Relaxed crystal structures

LaMg2Cu9 (P63/mmc), relaxed in r2SCAN:
{"group": "P6_3/mmc", "cell": {"a": 5.039, "c": 16.077}, "sites": [["La", "2c", "1/3", "2/3", 0.25], ["Mg", "4f", "1/3", "2/3", 0.0297], ["Cu", "2a", 0, 0, 0], ["Cu", "2b", 0, 0, 0.25], ["Cu", "2d", "1/3", "2/3", 0.75], ["Cu", "12k", 0.1677, 0.3354, 0.622]]}

La2Pd5Cu5 (Pmmm), relaxed in r2SCAN:
{"group": "Pmmm", "cell": {"a": 4.326, "b": 5.119, "c": 9.155}, "sites": [["La", "1a", 0, 0, 0], ["La", "1g", 0, 0.5, 0.5], ["Pd", "1d", 0.5, 0, 0.5], ["Pd", "2q", 0, 0, 0.3208], ["Pd", "2r", 0, 0.5, 0.1652], ["Cu", "1f", 0.5, 0.5, 0], ["Cu", "4v", 0.5, 0.2507, 0.2436]]}

La2PdCu5 (Cmcm), relaxed in r2SCAN:
{"group": "Cmcm", "cell": {"a": 4.18, "b": 15.717, "c": 8.986}, "sites": [["La", "4a", 0, 0, 0], ["La", "4c", 0, 0.2038, 0.25], ["Pd", "4c", 0, 0.5612, 0.25], ["Cu", "4c", 0, 0.3956, 0.25], ["Cu", "8f", 0, 0.1764, 0.6168], ["Cu", "8f", 0, 0.3383, 0.512]]}

La2PdCu5 (P21/m), relaxed in r2SCAN:
{"group": "P2_1/m", "cell": {"a": 6.816, "b": 4.228, "c": 9.941, "beta": 91.19}, "sites": [["La", "2e", 0.2526, 0.25, 0.3322], ["La", "2e", 0.7527, 0.25, 0.1696], ["Cu", "2e", 0.2693, 0.25, 0.0416], ["Cu", "2e", 0.742, 0.25, 0.4581], ["Pd", "2e", 0.9434, 0.25, 0.8835], ["Cu", "2e", 0.4309, 0.25, 0.6168], ["Cu", "2e", 0.561, 0.25, 0.8797], ["Cu", "2e", 0.0616, 0.25, 0.5982]]}

La2Cu5Ga3 (Ibam), relaxed in r2SCAN:
{"group": "Ibam", "cell": {"a": 9.714, "b": 11.992, "c": 6.187}, "sites": [["La", "8j", 0.2406, 0.1259, 0], ["Cu", "4a", 0, 0, 0.25], ["Cu", "8g", 0, 0.2618, 0.25], ["Cu", "8j", 0.1321, 0.3812, 0], ["Ga", "4b", 0.5, 0, 0.25], ["Ga", "8j", 0.1175, 0.8703, 0]]}

La2Cu5Ga3 (P4mm), relaxed in r2SCAN:
{"group": "P4mm", "cell": {"a": 4.393, "c": 9.356}, "sites": [["La", "1a", 0, 0, 0], ["La", "1b", 0.5, 0.5, 0.494], ["Cu", "2c", 0.5, 0, 0.2464], ["Cu", "2c", 0.5, 0, 0.7445], ["Cu", "1a", 0, 0, 0.361], ["Ga", "1a", 0, 0, 0.6199], ["Ga", "1b", 0.5, 0.5, 0.8678], ["Ga", "1b", 0.5, 0.5, 0.1359]]}

La2Cu9In3 (Pnnm), relaxed in r2SCAN:
{"group": "Pnnm", "cell": {"a": 10.789, "b": 17.104, "c": 5.136}, "sites": [["La", "2a", 0, 0, 0], ["La", "2c", 0, 0.5, 0], ["La", "4g", 0.3904, 0.2443, 0], ["Cu", "4g", 0.0652, 0.8359, 0], ["Cu", "4g", 0.1634, 0.646, 0], ["Cu", "4g", 0.3138, 0.5337, 0], ["Cu", "4g", 0.448, 0.9104, 0], ["Cu", "4g", 0.4585, 0.4143, 0], ["Cu", "8h", 0.1319, 0.1532, 0.2459], ["Cu", "8h", 0.2421, 0.913, 0.2541], ["In", "4g", 0.0754, 0.3073, 0], ["In", "4g", 0.2952, 0.782, 0], ["In", "4g", 0.3071, 0.0551, 0]]}

LaCu5In (Pnnm), relaxed in r2SCAN:
{"group": "Pnnm", "cell": {"a": 10.596, "b": 16.751, "c": 5.083}, "sites": [["La", "2a", 0, 0, 0], ["La", "2c", 0, 0.5, 0], ["La", "4g", 0.3829, 0.2454, 0], ["Cu", "4g", 0.0726, 0.8308, 0], ["Cu", "4g", 0.1672, 0.6537, 0], ["Cu", "4g", 0.3114, 0.5349, 0], ["Cu", "4g", 0.4469, 0.9029, 0], ["Cu", "4g", 0.4584, 0.4151, 0], ["Cu", "8h", 0.1305, 0.1593, 0.2509], ["Cu", "8h", 0.2436, 0.9081, 0.2504], ["Cu", "4g", 0.3008, 0.7845, 0], ["In", "4g", 0.0805, 0.3061, 0], ["In", "4g", 0.3069, 0.0534, 0]]}

La2Cu5Ga3 (Pm), relaxed in r2SCAN:
{"group": "Pm", "cell": {"a": 4.473, "b": 4.348, "c": 9.275, "beta": 89.42}, "sites": [["La", "1a", 0, 0, 0], ["La", "1b", 0.5088, 0.5, 0.4983], ["Cu", "1a", 0.5815, 0, 0.2503], ["Cu", "1b", 0.9383, 0.5, 0.2483], ["Cu", "1a", 0.5524, 0, 0.7475], ["Cu", "1b", -0.0382, 0.5, 0.747], ["Cu", "1a", 0.0728, 0, 0.3571], ["Ga", "1a", 0.0437, 0, 0.6212], ["Ga", "1b", 0.4673, 0.5, 0.8702], ["Ga", "1b", 0.4432, 0.5, 0.1452]]}
